Relaxed structures from a DFT study of Mo substituting for Si at the coincidence interface of tetragonal MoSi2(110) with TiN(001)

They can include metastable forms and reference structures, such as a clean host or a free molecule. Learned potentials proposed many of the starting structures, and made any amorphous part.

A slab (Mo37N48Si71Ti48, net moment 1.3 μB), relaxed in r2SCAN with the first 42 atoms held:
204
Lattice="9.0347 0 0 -2.2909 11.755 0 0 0 33.37" pbc="T T F"
N 0.235 2.967 12.846
N 6.382 5.885 12.843
N 3.549 8.816 12.843
N 0.661 11.734 12.846
Ti 1.741 4.432 12.917
N 0.354 5.9 12.868
N 3.402 5.889 12.88
Ti 1.939 7.334 12.92
Ti -1.043 7.367 12.92
N 0.542 8.801 12.868
N 6.528 8.812 12.88
Ti -0.845 10.269 12.917
Ti 4.832 4.366 12.992
Ti 7.868 4.489 12.969
Ti 2.062 10.212 12.969
Ti 5.098 10.335 12.992
Ti 4.453 1.366 13.128
Ti 7.769 1.58 13.128
N 3.169 2.985 13.073
N 6.285 2.974 13.062
N -2.274 11.716 13.073
N 3.646 11.727 13.062
Ti 4.965 7.35 13.192
Ti 1.593 1.473 13.319
Si 2.808 0.728 15.532
Si 0.379 2.218 15.532
Mo 2.753 3.388 15.46
Mo 7.155 3.435 15.546
Si 0.463 4.778 15.491
Si 2.681 6.053 15.543
Si 7.25 8.648 15.543
Si 0.433 9.923 15.491
Mo -1.858 11.313 15.46
Mo 2.775 11.266 15.546
Si 4.943 4.86 15.604
Si 7.207 6.079 15.554
Si 2.724 8.622 15.554
Si 4.988 9.841 15.604
Si 7.232 0.849 15.675
Si 4.99 2.097 15.675
Mo 0.448 7.35 15.706
Mo 4.965 7.35 15.801
Mo -1.032 7.375 4.752
N 1.594 1.473 6.534
N 1.784 4.4 6.531
N 4.789 4.399 6.539
N 4.939 7.348 6.521
N 2.135 10.302 6.522
N 5.138 10.306 6.543
N 4.611 1.475 6.563
N 7.613 1.473 6.568
N 7.791 4.376 6.556
Ti 6.335 5.83 6.607
Ti 0.402 5.852 6.578
N 1.987 7.356 6.562
Ti 6.513 8.85 6.587
Ti 0.58 8.866 6.591
N -0.872 10.327 6.566
Ti 0.006 0.02 6.736
Ti 3.01 0.024 6.718
Ti 6.021 0.01 6.739
Ti 0.17 2.925 6.718
Ti 3.197 2.942 6.734
Ti 6.199 2.923 6.74
Ti 3.385 5.888 6.702
N -1.06 7.35 6.657
Ti 3.546 8.819 6.697
Ti -1.056 7.355 8.618
N 0.542 8.826 8.649
N 0.005 0.012 8.731
N 3.005 0.003 8.706
N 6.021 0.009 8.741
Ti 1.605 1.482 8.715
N 0.176 2.94 8.705
N 3.19 2.937 8.731
N 6.208 2.942 8.741
Ti 1.779 4.413 8.737
Ti 7.809 4.433 8.709
N 0.36 5.878 8.655
N 3.38 5.884 8.684
N 6.376 5.875 8.663
Ti 1.924 7.336 8.719
Ti 4.992 7.362 8.672
N 3.55 8.819 8.68
N 6.554 8.822 8.673
Ti -0.9 10.26 8.726
Ti 2.144 10.305 8.722
Ti 5.15 10.294 8.749
Ti 4.612 1.474 8.766
Ti 7.602 1.466 8.767
Ti 4.785 4.399 8.753
Ti 0.011 0.029 10.845
Ti 3 0.031 10.814
Ti 0.186 2.916 10.814
Ti 3.177 2.924 10.842
N 1.785 4.418 10.847
Ti 0.355 5.875 10.806
Ti 3.424 5.911 10.818
Ti 6.375 5.892 10.822
N 1.954 7.345 10.836
N -1.056 7.359 10.811
N 4.968 7.35 10.837
Ti 0.539 8.824 10.799
Ti 3.559 8.809 10.809
Ti 6.511 8.794 10.842
N -0.891 10.286 10.849
Ti 5.998 0.003 10.871
N 1.593 1.472 10.88
N 4.605 1.479 10.939
N 7.618 1.468 10.939
Ti 6.228 2.938 10.874
N 4.796 4.397 10.889
N 7.803 4.411 10.861
N 2.126 10.289 10.86
N 5.145 10.304 10.885
Si 6.106 0.144 17.829
Si 1.582 0.164 17.77
Mo 3.84 1.459 17.795
Mo 8.381 1.488 17.796
Si 1.605 2.783 17.772
Si 6.115 2.802 17.831
Si -0.69 4.097 17.782
Si 3.816 4.074 17.782
Mo 1.578 5.361 17.828
Si -0.675 6.698 17.827
Si 1.571 8.002 17.824
Mo -0.682 9.34 17.826
Si 1.585 10.604 17.781
Si 6.113 10.627 17.78
Mo 6.102 5.363 17.859
Si 3.818 6.699 17.873
Si 6.112 8.001 17.872
Mo 3.829 9.339 17.858
Si 2.729 0.821 20.083
Si 7.254 0.83 20.082
Si 0.457 2.127 20.084
Si 4.967 2.118 20.085
Mo 2.718 3.421 20.069
Mo 7.238 3.424 20.079
Si 0.461 4.739 20.085
Si 4.977 4.742 20.089
Si 2.69 6.032 20.1
Si 7.218 6.04 20.098
Mo 0.447 7.349 20.085
Mo 4.965 7.348 20.101
Si 2.709 8.659 20.096
Si 7.238 8.667 20.097
Si 0.432 9.959 20.08
Si 4.954 9.959 20.081
Mo -1.822 11.281 20.065
Mo 2.689 11.278 20.075
Si 1.59 0.163 22.34
Si 6.107 0.164 22.34
Mo 3.85 1.474 22.334
Mo 8.371 1.473 22.331
Si 1.596 2.787 22.348
Si 6.114 2.785 22.347
Mo 1.583 5.378 22.34
Mo -0.691 9.318 22.333
Mo 3.833 9.316 22.329
Si 1.573 10.619 22.341
Si 6.097 10.618 22.339
Si -0.678 4.084 22.363
Si 3.836 4.08 22.353
Mo 6.104 5.39 22.354
Si -0.671 6.7 22.353
Si 3.843 6.7 22.356
Si 1.561 7.995 22.372
Si 6.089 8.001 22.364
Mo 0.478 7.367 24.545
Si 2.736 0.828 24.623
Si 7.253 0.824 24.613
Si 0.451 2.116 24.621
Si 4.963 2.126 24.633
Mo 2.72 3.431 24.589
Mo 7.235 3.414 24.588
Si 4.999 4.756 24.646
Si 2.691 6.037 24.646
Mo 4.956 7.36 24.583
Si 2.711 8.667 24.614
Si 0.421 9.944 24.631
Si 4.949 9.957 24.606
Mo -1.82 11.262 24.574
Mo 2.691 11.28 24.574
Si 0.452 4.773 24.672
Si 7.232 6.047 24.678
Si 7.251 8.63 24.662
Si 1.573 0.089 26.833
Si 6.082 0.15 26.839
Mo 8.38 1.43 26.762
Mo 3.837 1.489 26.782
Si 1.588 2.774 26.841
Si 3.822 4.126 26.837
Mo 1.57 5.379 26.814
Mo 6.112 5.407 26.803
Si 1.554 7.986 26.818
Mo -0.706 9.281 26.807
Mo 3.811 9.335 26.751
Si 1.589 10.635 26.839
Si 6.084 10.61 26.83
Si 6.152 2.78 26.861
Si -0.691 4.02 26.896
Si 3.846 6.758 26.862
Si 6.031 8.018 26.881
